Relaxed crystal structures

CaRhSi3 (I4mm), relaxed in r2SCAN:
{"group": "I4mm", "cell": {"a": 4.145, "c": 9.963}, "sites": [["Ca", "2a", 0, 0, 0], ["Rh", "2a", 0, 0, 0.3533], ["Si", "2a", 0, 0, 0.5911], ["Si", "4b", 0, 0.5, 0.2407]]}

CaPtAlSi2 (I4mm), relaxed in r2SCAN:
{"group": "I4mm", "cell": {"a": 4.28, "c": 10.061}, "sites": [["Ca", "2a", 0, 0, 0], ["Pt", "2a", 0, 0, 0.3621], ["Al", "2a", 0, 0, 0.6039], ["Si", "4b", 0, 0.5, 0.2515]]}

YRhSi3 (I4mm), no spin, relaxed in r2SCAN:
{"group": "I4mm", "cell": {"a": 4.152, "c": 9.772}, "sites": [["Y", "2a", 0, 0, 0], ["Rh", "2a", 0, 0, 0.3455], ["Si", "2a", 0, 0, 0.5828], ["Si", "4b", 0, 0.5, 0.2336]]}

CaPtZnSi2 (I4mm), no spin, relaxed in r2SCAN:
{"group": "I4mm", "cell": {"a": 4.196, "c": 10.249}, "sites": [["Ca", "2a", 0, 0, 0], ["Pt", "2a", 0, 0, 0.3554], ["Zn", "2a", 0, 0, 0.6017], ["Si", "4b", 0, 0.5, 0.2438]]}

CaPdPtSi2 (I4mm), relaxed in r2SCAN:
{"group": "I4mm", "cell": {"a": 4.217, "c": 10.122}, "sites": [["Ca", "2a", 0, 0, 0], ["Pt", "2a", 0, 0, 0.3644], ["Pd", "2a", 0, 0, 0.6347], ["Si", "4b", 0, 0.5, 0.2513]]}

CaNiPtSi2 (I4mm), no spin, relaxed in r2SCAN:
{"group": "I4mm", "cell": {"a": 4.063, "c": 9.969}, "sites": [["Ca", "2a", 0, 0, 0], ["Pt", "2a", 0, 0, 0.3737], ["Ni", "2a", 0, 0, 0.6353], ["Si", "4b", 0, 0.5, 0.2412]]}

CaRuSi3 (I4mm), no spin, relaxed in r2SCAN:
{"group": "I4mm", "cell": {"a": 4.114, "c": 10.133}, "sites": [["Ca", "2a", 0, 0, 0], ["Ru", "2a", 0, 0, 0.3488], ["Si", "2a", 0, 0, 0.5845], ["Si", "4b", 0, 0.5, 0.2369]]}

LaAlSi3 (I4mm), no spin, relaxed in r2SCAN:
{"group": "I4mm", "cell": {"a": 4.697, "c": 9.006}, "sites": [["La", "2a", 0, 0, 0], ["Al", "2a", 0, 0, 0.3615], ["Si", "2a", 0, 0, 0.6455], ["Si", "4b", 0, 0.5, 0.2455]]}
